Relaxed surfaces of Li3Hf6N8 (P-3m1)

Miller indices refer to the conventional cell with roughly a = 3.2 Å, c = 20.8 Å. A slab's termination, or an adsorbate's site, needn't be the most stable one. Unless it was free, the lattice is the bulk crystal's, which may come from another functional.

A (0001) slab (6 Hf, 3 Li and 8 N atoms), relaxed in r2SCAN:
17
Lattice="3.2111 0 0 -1.6056 2.7809 0 0 0 34.7622" pbc="T T F"
Li 0 1.854 7.407
N 1.606 0.927 8.383
Hf 0 0 9.55
N 0 1.854 10.883
Hf 1.606 0.927 12.178
N 0 0 13.5
Hf 0 1.854 14.93
N 1.606 0.927 15.919
Li 0 0 17.381
N 0 1.854 18.843
Hf 1.606 0.927 19.832
N 0 0 21.263
Hf 0 1.854 22.584
N 1.606 0.927 23.879
Hf 0 0 25.213
N 0 1.854 26.379
Li 1.606 0.927 27.355

A (0001) slab with CO added as an adsorbate (1 C, 24 Hf, 12 Li, 32 N and 1 O atoms), relaxed in r2SCAN with the first 36 atoms held:
70
Lattice="6.4222 0 0 -3.2111 5.5618 0 0 0 34.7622" pbc="T T F"
Li 0 1.854 6.157
Li 3.211 1.854 6.157
Li -1.606 4.635 6.157
Li 1.606 4.635 6.157
N 1.606 0.927 7.133
N 4.817 0.927 7.133
N 0 3.708 7.133
N 3.211 3.708 7.133
Hf 0 0 8.3
Hf 3.211 0 8.3
Hf -1.606 2.781 8.3
Hf 1.606 2.781 8.3
N 0 1.854 9.633
N 3.211 1.854 9.633
N -1.606 4.635 9.633
N 1.606 4.635 9.633
Hf 1.606 0.927 10.928
Hf 4.817 0.927 10.928
Hf 0 3.708 10.928
Hf 3.211 3.708 10.928
N 0 0 12.25
N 3.211 0 12.25
N -1.606 2.781 12.25
N 1.606 2.781 12.25
Hf 0 1.854 13.68
Hf 3.211 1.854 13.68
Hf -1.606 4.635 13.68
Hf 1.606 4.635 13.68
N 1.606 0.927 14.669
N 4.817 0.927 14.669
N 0 3.708 14.669
N 3.211 3.708 14.669
Li 0 0 16.131
Li 3.211 0 16.131
Li -1.606 2.781 16.131
Li 1.606 2.781 16.131
N -0.003 1.858 17.593
N 3.209 1.858 17.593
N -1.608 4.639 17.593
N 1.603 4.639 17.593
Hf 1.603 0.931 18.581
Hf 4.815 0.931 18.581
Hf -0.002 3.711 18.581
Hf 3.209 3.712 18.584
N -0.003 0.005 20.012
N 3.208 0.004 20.014
N -1.609 2.785 20.014
N 1.602 2.785 20.011
Hf -0.001 1.858 21.33
Hf 3.208 1.858 21.334
Hf -1.608 4.64 21.332
Hf 1.602 4.639 21.333
N 1.604 0.929 22.627
N 4.812 0.931 22.629
N -0.006 3.717 22.628
N 3.21 3.713 22.626
Hf 3.208 0.009 23.979
Hf 6.414 0.005 23.96
Hf 1.603 2.789 23.962
Hf 4.812 2.786 23.967
N 0.003 1.861 25.091
N 3.202 1.858 25.127
N -1.61 4.641 25.132
N 1.603 4.637 25.129
Li 1.567 0.929 26.108
Li 0.001 3.717 26.131
Li 3.219 3.709 26.103
Li 4.847 0.938 26.17
C -0.48 1.917 27.767
O 0.067 2.874 28.157

A (0001) slab with CO added as an adsorbate (1 C, 24 Hf, 12 Li, 32 N and 1 O atoms), relaxed in r2SCAN with the first 36 atoms held:
70
Lattice="6.4222 0 0 -3.2111 5.5618 0 0 0 34.7622" pbc="T T F"
Li 0 1.854 6.157
Li 3.211 1.854 6.157
Li -1.606 4.635 6.157
Li 1.606 4.635 6.157
N 1.606 0.927 7.133
N 4.817 0.927 7.133
N 0 3.708 7.133
N 3.211 3.708 7.133
Hf 0 0 8.3
Hf 3.211 0 8.3
Hf -1.606 2.781 8.3
Hf 1.606 2.781 8.3
N 0 1.854 9.633
N 3.211 1.854 9.633
N -1.606 4.635 9.633
N 1.606 4.635 9.633
Hf 1.606 0.927 10.928
Hf 4.817 0.927 10.928
Hf 0 3.708 10.928
Hf 3.211 3.708 10.928
N 0 0 12.25
N 3.211 0 12.25
N -1.606 2.781 12.25
N 1.606 2.781 12.25
Hf 0 1.854 13.68
Hf 3.211 1.854 13.68
Hf -1.606 4.635 13.68
Hf 1.606 4.635 13.68
N 1.606 0.927 14.669
N 4.817 0.927 14.669
N 0 3.708 14.669
N 3.211 3.708 14.669
Li 0 0 16.131
Li 3.211 0 16.131
Li -1.606 2.781 16.131
Li 1.606 2.781 16.131
N 0.001 1.854 17.592
N 3.212 1.854 17.592
N -1.605 4.635 17.592
N 1.606 4.635 17.592
Hf 1.606 0.927 18.583
Hf 4.818 0.927 18.581
Hf 0.001 3.708 18.581
Hf 3.212 3.708 18.581
N 0.002 0 20.011
N 3.212 0 20.011
N -1.605 2.781 20.011
N 1.607 2.78 20.011
Hf 0 1.855 21.332
Hf 3.213 1.855 21.331
Hf -1.604 4.634 21.331
Hf 1.607 4.635 21.33
N 1.607 0.927 22.627
N 4.818 0.924 22.627
N 0.004 3.709 22.627
N 3.21 3.709 22.627
Hf 0.004 0.002 23.97
Hf 3.209 0.002 23.97
Hf -1.604 2.781 23.954
Hf 1.607 2.778 23.97
N -0.003 1.856 25.116
N 3.216 1.856 25.115
N -1.605 4.63 25.116
N 1.607 4.635 25.134
Li 4.817 0.93 26.105
Li -0.002 3.706 26.105
Li 3.215 3.706 26.105
Li 1.608 0.928 26.176
C 1.631 0.945 28.332
O 1.642 0.951 29.476
